Relaxed structures: R3m GeTe(11-20) on I-42d AgAlTe2(101)

5 cells of GeTe(11-20) on 3 of AgAlTe2(101), with [1-102] along [11-1]; the film is strained by +4.2% and −4.3% in the plane and −0.5% along its normal. The learned potential PET-MAD placed the film on the substrate, for up to three pairs of terminations. DFT then relaxed up to 6 Å on each side of the interface, with the rest of the substrate held and the rest of the film rigid, and the same atoms of each slab alone.

The interface (24 Ag, 24 Al, 55 Ge and 103 Te atoms), relaxed in r2SCAN+rVV10:
206
Lattice="-3.1689 6.7986 0 -15.8444 -6.7986 0 0 0 57.6" pbc="T T F"
Te -11.729 -2.876 6.797
Te -8.56 3.923 6.797
Te -2.223 3.923 6.797
Ag -16.081 -4.374 7.615
Ag -12.912 2.425 7.615
Ag -6.574 2.424 7.615
Ag -16.224 -1.518 8.267
Ag -9.886 -1.518 8.267
Ag -3.548 -1.518 8.267
Te -14.095 -5.696 8.727
Te -10.927 1.103 8.727
Te -4.589 1.103 8.727
Al -12.585 -3.535 9.144
Al -9.416 3.264 9.144
Al -3.079 3.264 9.144
Te -14.085 -1.505 9.967
Te -7.747 -1.505 9.967
Te -4.579 5.293 9.967
Al -15.829 -6.187 10.646
Al -12.66 0.611 10.646
Al -6.322 0.611 10.646
Te -11.081 -4.192 11.217
Te -7.912 2.606 11.217
Te -1.575 2.606 11.217
Ag -15.844 -2.064 12.048
Ag -9.507 -2.064 12.048
Ag -6.338 4.735 12.048
Te -17.557 0.005 12.749
Te -11.22 0.005 12.749
Te -4.882 0.005 12.749
Ag -12.676 -4.724 13.45
Ag -9.507 2.074 13.45
Ag -3.169 2.074 13.45
Te -14.26 -2.596 14.265
Te -7.922 -2.596 14.265
Te -4.753 4.203 14.265
Al -12.675 -0.587 14.852
Al -6.338 -0.587 14.852
Al -3.169 6.212 14.852
Te -14.131 1.482 15.553
Te -7.794 1.482 15.553
Te -1.456 1.482 15.553
Al -15.844 -3.247 16.254
Al -9.507 -3.247 16.254
Al -6.338 3.551 16.254
Te -17.429 -1.238 16.841
Te -11.091 -1.238 16.841
Te -4.753 -1.238 16.841
Ag -15.844 0.89 17.656
Ag -9.507 0.89 17.656
Ag -3.169 0.89 17.656
Te -14.389 -3.839 18.357
Te -11.22 2.959 18.357
Te -4.882 2.959 18.357
Ag -12.676 -1.77 19.057
Ag -6.338 -1.77 19.057
Ag -3.169 5.028 19.057
Te -14.26 0.358 19.872
Te -7.922 0.358 19.872
Te -1.584 0.358 19.872
Al -15.844 -4.431 20.459
Al -12.675 2.367 20.459
Al -6.338 2.368 20.459
Te -17.3 -2.362 21.16
Te -10.963 -2.362 21.16
Te -7.794 4.436 21.16
Al -15.844 -0.293 21.861
Al -9.507 -0.293 21.861
Al -3.169 -0.293 21.861
Te -14.26 -5.083 22.448
Te -11.091 1.716 22.448
Te -4.753 1.716 22.448
Ag -12.638 -2.979 23.297
Ag -9.452 3.814 23.328
Ag -3.18 3.86 23.278
Te -14.408 -0.94 23.976
Te -8.035 -0.878 23.963
Te -4.994 5.856 23.974
Ag -15.804 -5.809 24.602
Ag -12.707 1.137 24.605
Ag -6.303 1.202 24.688
Te -1.523 3.173 25.382
Te -11.041 -3.508 25.525
Te -7.909 3.314 25.615
Al -9.56 -1.404 26.04
Al -15.908 -1.569 26.061
Al -3.315 -1.318 26.129
Te -17.397 0.454 26.773
Te -11.089 0.567 26.78
Te -4.729 0.744 26.935
Al -12.753 -4.283 27.35
Al -3.128 2.773 27.39
Al -9.594 2.6 27.501
Te -4.399 5.076 27.664
Te -7.663 -1.833 27.869
Te -14.331 -2.288 28.087
Ge -12.401 1.374 29.747
Te -15.124 1.469 29.671
Te -2.092 2.99 29.85
Ge -15.235 -4.366 29.857
Ge -8.914 -2.779 30.07
Te -9.019 2.146 30.074
Te -11.226 -1.489 30.153
Te -3.959 -0.89 30.189
Ge -6.611 0.749 30.185
Ge -4.676 4.735 30.401
Ge -16.587 -0.503 31.679
Ge -3.046 1.226 31.917
Ge -11.908 -3.449 31.982
Te -7.502 -1.363 31.976
Te -14.651 -2.755 32.062
Te -0.314 -0.081 32.07
Te -5.628 2.411 32.132
Ge -8.036 4.301 32.16
Ge -10.067 0.28 32.275
Te -12.523 1.544 32.45
Te -16.036 0.704 34.108
Te -2.139 3.323 34.146
Ge -15.414 -4.394 34.191
Ge -8.366 -2.986 34.241
Te -10.906 -1.881 34.243
Te -3.955 -0.705 34.207
Ge -4.452 5.164 34.225
Ge -13.478 -0.331 34.294
Te -9.029 2.101 34.306
Ge -6.492 0.979 34.383
Ge -11.805 -3.664 36.267
Te -14.429 -2.68 36.267
Te -7.458 -1.321 36.267
Ge -16.875 -0.945 36.267
Te -0.486 0.039 36.267
Ge -9.903 0.415 36.267
Te -12.528 1.399 36.267
Ge -2.932 1.775 36.267
Te -5.556 2.759 36.267
Ge -8.002 4.494 36.267
Ge -15.29 -4.344 38.345
Ge -8.319 -2.984 38.345
Te -10.943 -2 38.344
Te -3.972 -0.641 38.344
Ge -13.389 -0.265 38.345
Te -16.014 0.719 38.344
Ge -6.418 1.095 38.345
Te -9.042 2.079 38.344
Te -2.07 3.438 38.344
Ge -4.516 5.174 38.345
Ge -11.805 -3.664 40.422
Te -14.429 -2.68 40.422
Te -7.458 -1.321 40.422
Ge -16.875 -0.945 40.422
Te -0.486 0.039 40.422
Ge -9.903 0.415 40.422
Te -12.528 1.399 40.422
Ge -2.932 1.775 40.422
Te -5.556 2.759 40.422
Ge -8.002 4.494 40.422
Ge -15.29 -4.344 42.5
Ge -8.319 -2.984 42.5
Te -10.943 -2 42.499
Te -3.972 -0.641 42.499
Ge -13.389 -0.265 42.5
Te -16.014 0.719 42.499
Ge -6.418 1.095 42.5
Te -9.042 2.079 42.499
Te -2.07 3.438 42.499
Ge -4.516 5.174 42.5
Ge -11.805 -3.664 44.577
Te -14.429 -2.68 44.577
Te -7.458 -1.321 44.577
Ge -16.875 -0.945 44.577
Te -0.486 0.039 44.577
Ge -9.903 0.415 44.577
Te -12.528 1.399 44.577
Ge -2.932 1.775 44.577
Te -5.556 2.759 44.577
Ge -8.002 4.494 44.577
Ge -15.381 -4.396 46.522
Ge -8.41 -3.037 46.522
Ge -13.48 -0.317 46.522
Ge -6.508 1.042 46.522
Ge -4.607 5.122 46.522
Te -10.959 -2.068 46.665
Te -3.987 -0.708 46.665
Te -16.029 0.651 46.665
Te -9.058 2.011 46.665
Te -2.086 3.371 46.665
Te -14.43 -2.73 48.661
Te -7.459 -1.37 48.661
Te -0.487 -0.01 48.661
Te -12.529 1.35 48.661
Te -5.558 2.709 48.661
Ge -11.867 -3.855 48.951
Ge -16.937 -1.136 48.951
Ge -9.966 0.224 48.951
Ge -2.994 1.584 48.951
Ge -8.064 4.303 48.951
Ge -15.513 -4.601 50.404
Ge -8.542 -3.241 50.404
Ge -13.612 -0.522 50.404
Ge -6.64 0.838 50.404
Ge -4.739 4.917 50.404
Te -10.919 -2.063 50.814
Te -3.947 -0.703 50.814
Te -15.989 0.657 50.814
Te -9.017 2.016 50.814
Te -2.046 3.376 50.814

The strained slab of R3m GeTe(11-20) alone (55 Ge and 55 Te atoms), relaxed in r2SCAN+rVV10:
110
Lattice="-3.1689 6.7986 0 -15.8444 -6.7986 0 0 0 34.56" pbc="T T F"
Te -10.906 -2.118 6.897
Te -3.934 -0.758 6.897
Te -15.976 0.601 6.897
Te -9.004 1.961 6.897
Te -2.033 3.321 6.897
Ge -15.538 -4.667 7.284
Ge -8.567 -3.308 7.284
Ge -13.637 -0.588 7.283
Ge -6.665 0.771 7.284
Ge -4.764 4.851 7.284
Ge -11.847 -3.877 8.787
Ge -16.917 -1.157 8.787
Ge -9.945 0.202 8.787
Ge -2.974 1.562 8.787
Ge -8.044 4.282 8.787
Te -14.43 -2.785 9.008
Te -7.458 -1.425 9.008
Te -0.487 -0.066 9.008
Te -12.528 1.294 9.008
Te -5.557 2.654 9.008
Te -10.966 -2.106 11.034
Te -3.995 -0.746 11.034
Te -16.037 0.614 11.034
Te -9.065 1.974 11.034
Te -2.094 3.333 11.034
Ge -15.394 -4.403 11.182
Ge -8.422 -3.043 11.182
Ge -13.492 -0.324 11.182
Ge -6.521 1.036 11.182
Ge -4.62 5.115 11.182
Ge -11.803 -3.694 13.134
Te -14.427 -2.71 13.133
Te -7.456 -1.35 13.133
Ge -16.873 -0.974 13.134
Te -0.484 0.01 13.133
Ge -9.902 0.385 13.134
Te -12.526 1.369 13.133
Ge -2.93 1.745 13.134
Te -5.554 2.729 13.133
Ge -8 4.465 13.134
Ge -15.289 -4.374 15.211
Ge -8.317 -3.014 15.211
Te -10.941 -2.03 15.211
Te -3.97 -0.67 15.211
Ge -13.387 -0.294 15.211
Te -16.012 0.69 15.211
Ge -6.416 1.065 15.211
Te -9.04 2.049 15.211
Te -2.069 3.409 15.211
Ge -4.514 5.144 15.211
Ge -11.803 -3.694 17.289
Te -14.427 -2.71 17.288
Te -7.456 -1.35 17.288
Ge -16.873 -0.974 17.289
Te -0.484 0.01 17.288
Ge -9.902 0.385 17.289
Te -12.526 1.369 17.288
Ge -2.93 1.745 17.289
Te -5.554 2.729 17.288
Ge -8 4.465 17.289
Ge -15.289 -4.374 19.366
Ge -8.317 -3.014 19.366
Te -10.941 -2.03 19.366
Te -3.97 -0.67 19.366
Ge -13.387 -0.294 19.366
Te -16.012 0.69 19.366
Ge -6.416 1.065 19.366
Te -9.04 2.049 19.366
Te -2.069 3.409 19.366
Ge -4.514 5.144 19.366
Ge -11.803 -3.694 21.444
Te -14.427 -2.71 21.443
Te -7.456 -1.35 21.443
Ge -16.873 -0.974 21.444
Te -0.484 0.01 21.443
Ge -9.902 0.385 21.444
Te -12.526 1.369 21.443
Ge -2.93 1.745 21.444
Te -5.554 2.729 21.443
Ge -8 4.465 21.444
Ge -15.38 -4.426 23.389
Ge -8.408 -3.066 23.389
Ge -13.478 -0.347 23.389
Ge -6.507 1.013 23.389
Ge -4.605 5.092 23.389
Te -10.957 -2.098 23.532
Te -3.986 -0.738 23.532
Te -16.027 0.622 23.532
Te -9.056 1.982 23.532
Te -2.084 3.341 23.532
Te -14.428 -2.759 25.528
Te -7.457 -1.399 25.528
Te -0.485 -0.04 25.528
Te -12.527 1.32 25.528
Te -5.556 2.68 25.528
Ge -11.865 -3.884 25.818
Ge -16.935 -1.165 25.818
Ge -9.964 0.195 25.818
Ge -2.992 1.554 25.818
Ge -8.062 4.274 25.818
Ge -15.511 -4.63 27.27
Ge -8.54 -3.271 27.27
Ge -13.61 -0.551 27.27
Ge -6.639 0.808 27.27
Ge -4.737 4.888 27.27
Te -10.917 -2.092 27.68
Te -3.945 -0.733 27.68
Te -15.987 0.627 27.68
Te -9.015 1.987 27.68
Te -2.044 3.347 27.68

The interface (24 Ag, 24 Al, 55 Ge and 103 Te atoms), relaxed in r2SCAN+rVV10:
206
Lattice="-3.1689 6.7986 0 -15.8444 -6.7986 0 0 0 57.6" pbc="T T F"
Te -14.189 -5.62 6.848
Te -11.02 1.178 6.848
Te -4.682 1.178 6.848
Te -14.21 -1.415 7.806
Te -7.873 -1.415 7.806
Te -4.704 5.383 7.806
Al -13.091 -3.708 8.1
Al -9.923 3.091 8.1
Al -3.585 3.091 8.1
Al -15.841 -6.289 8.725
Al -12.672 0.51 8.725
Al -6.334 0.51 8.725
Te -10.961 -4.158 9.454
Te -7.792 2.64 9.454
Te -1.454 2.64 9.454
Ag -15.698 -1.937 10.103
Ag -9.36 -1.937 10.103
Ag -6.191 4.862 10.103
Te -17.58 -0.021 10.875
Te -11.242 -0.021 10.875
Te -4.904 -0.021 10.875
Ag -12.696 -4.738 11.553
Ag -9.527 2.061 11.553
Ag -3.189 2.061 11.553
Te -14.26 -2.596 12.396
Te -7.922 -2.596 12.396
Te -4.753 4.203 12.396
Al -12.675 -0.587 12.983
Al -6.338 -0.587 12.983
Al -3.169 6.212 12.983
Te -14.131 1.482 13.684
Te -7.794 1.482 13.684
Te -1.456 1.482 13.684
Al -15.844 -3.247 14.385
Al -9.507 -3.247 14.385
Al -6.338 3.551 14.385
Te -17.429 -1.238 14.972
Te -11.091 -1.238 14.972
Te -4.753 -1.238 14.972
Ag -15.844 0.89 15.787
Ag -9.507 0.89 15.787
Ag -3.169 0.89 15.787
Te -14.389 -3.839 16.488
Te -11.22 2.959 16.488
Te -4.882 2.959 16.488
Ag -12.676 -1.77 17.189
Ag -6.338 -1.77 17.189
Ag -3.169 5.028 17.189
Te -14.26 0.358 18.003
Te -7.922 0.358 18.003
Te -1.584 0.358 18.003
Al -15.844 -4.431 18.59
Al -12.675 2.367 18.59
Al -6.338 2.368 18.59
Te -17.3 -2.362 19.291
Te -10.963 -2.362 19.291
Te -7.794 4.436 19.291
Al -15.844 -0.293 19.992
Al -9.507 -0.293 19.992
Al -3.169 -0.293 19.992
Te -14.26 -5.083 20.58
Te -11.091 1.716 20.58
Te -4.753 1.716 20.58
Ag -12.676 -2.954 21.394
Ag -9.507 3.844 21.394
Ag -3.169 3.844 21.394
Te -14.389 -0.885 22.095
Te -8.051 -0.885 22.095
Te -4.882 5.913 22.095
Ag -15.844 -5.615 22.796
Ag -12.675 1.184 22.796
Ag -6.338 1.184 22.796
Te -11.085 -3.511 23.583
Te -1.552 3.323 23.575
Te -7.875 3.381 23.611
Al -15.798 -1.496 24.22
Al -9.546 -1.473 24.161
Al -6.354 5.429 24.231
Te -17.357 0.526 24.893
Te -10.91 0.657 24.87
Te -4.695 0.657 25.073
Al -12.716 -4.188 25.529
Al -9.446 2.744 25.595
Al -3.162 2.788 25.573
Te -7.966 -2.103 26.145
Te -13.974 -1.964 26.058
Te -4.676 4.865 26.175
Ag -15.669 -6.544 27.21
Ag -6.478 0.11 27.251
Ag -12.213 0.43 27.256
Ag -6.024 2.971 27.527
Te -14.773 1.441 27.599
Te -1.697 2.298 27.644
Ag -9.763 -3.292 27.876
Te -8.532 1.977 27.907
Ag -15.598 -2.665 28.128
Ge -9.556 -1.626 29.85
Te -6.82 -1.205 29.875
Te -11.36 0.351 29.894
Te -18.841 -0.23 29.968
Ge -11.154 -4.367 30.137
Te -13.514 -3.135 30.129
Te -4.969 2.515 30.127
Ge -7.72 3.787 30.061
Ge -16.539 -1.546 30.253
Ge -2.475 1.333 30.274
Ge -11.099 2.433 31.786
Ge -14.713 -5.218 31.894
Te -15.279 0.297 31.949
Ge -12.774 -1.299 32.049
Ge -5.949 0.317 32.028
Te -17.174 -3.513 32.055
Te -3.341 -0.851 32.087
Te -8.397 2.028 32.056
Ge -4.105 4.291 32.069
Te -10.139 -2.354 32.359
Ge -11.33 -4.774 34.13
Te -18.808 -0.224 34.149
Te -11.864 1.076 34.119
Te -4.872 2.53 34.147
Te -13.747 -2.987 34.206
Te -6.763 -1.554 34.158
Ge -2.413 0.746 34.202
Ge -7.496 3.605 34.189
Ge -16.324 -1.875 34.283
Ge -9.327 -0.519 34.285
Ge -14.779 -5.376 36.213
Te -17.224 -3.641 36.213
Te -10.253 -2.281 36.213
Ge -12.877 -1.297 36.213
Te -3.281 -0.922 36.213
Ge -5.906 0.063 36.213
Te -15.323 0.438 36.213
Te -8.352 1.798 36.213
Ge -10.976 2.782 36.213
Ge -4.005 4.142 36.213
Ge -11.293 -4.697 38.291
Te -13.739 -2.961 38.29
Ge -16.363 -1.977 38.291
Te -6.767 -1.601 38.29
Ge -9.392 -0.617 38.291
Te -18.809 -0.242 38.29
Ge -2.42 0.742 38.291
Te -11.837 1.118 38.29
Te -4.866 2.478 38.29
Ge -7.49 3.462 38.291
Ge -14.779 -5.376 40.368
Te -17.224 -3.641 40.367
Te -10.253 -2.281 40.367
Ge -12.877 -1.297 40.368
Te -3.281 -0.922 40.367
Ge -5.906 0.063 40.368
Te -15.323 0.438 40.367
Te -8.352 1.798 40.367
Ge -10.976 2.782 40.368
Ge -4.005 4.142 40.368
Ge -11.293 -4.697 42.445
Te -13.739 -2.961 42.445
Ge -16.363 -1.977 42.445
Te -6.767 -1.601 42.445
Ge -9.392 -0.617 42.445
Te -18.809 -0.242 42.445
Ge -2.42 0.742 42.445
Te -11.837 1.118 42.445
Te -4.866 2.478 42.445
Ge -7.49 3.462 42.445
Ge -14.779 -5.376 44.523
Te -17.224 -3.641 44.522
Te -10.253 -2.281 44.522
Ge -12.877 -1.297 44.523
Te -3.281 -0.922 44.522
Ge -5.906 0.063 44.523
Te -15.323 0.438 44.522
Te -8.352 1.798 44.522
Ge -10.976 2.782 44.523
Ge -4.005 4.142 44.523
Ge -11.202 -4.644 46.468
Ge -16.272 -1.925 46.468
Ge -9.301 -0.565 46.468
Ge -2.329 0.795 46.468
Ge -7.399 3.514 46.468
Te -13.723 -2.893 46.611
Te -6.752 -1.534 46.611
Te -18.793 -0.174 46.611
Te -11.822 1.186 46.611
Te -4.85 2.546 46.611
Te -17.223 -3.592 48.607
Te -10.252 -2.232 48.607
Te -3.28 -0.872 48.607
Te -15.322 0.488 48.607
Te -8.35 1.847 48.607
Ge -14.717 -5.186 48.897
Ge -12.815 -1.106 48.897
Ge -5.844 0.253 48.897
Ge -10.914 2.973 48.897
Ge -3.942 4.332 48.897
Ge -11.07 -4.44 50.349
Ge -16.14 -1.72 50.349
Ge -9.169 -0.361 50.349
Ge -2.197 0.999 50.349
Ge -7.268 3.719 50.349
Te -13.764 -2.899 50.759
Te -6.792 -1.539 50.759
Te -18.834 -0.179 50.759
Te -11.862 1.181 50.759
Te -4.891 2.54 50.759
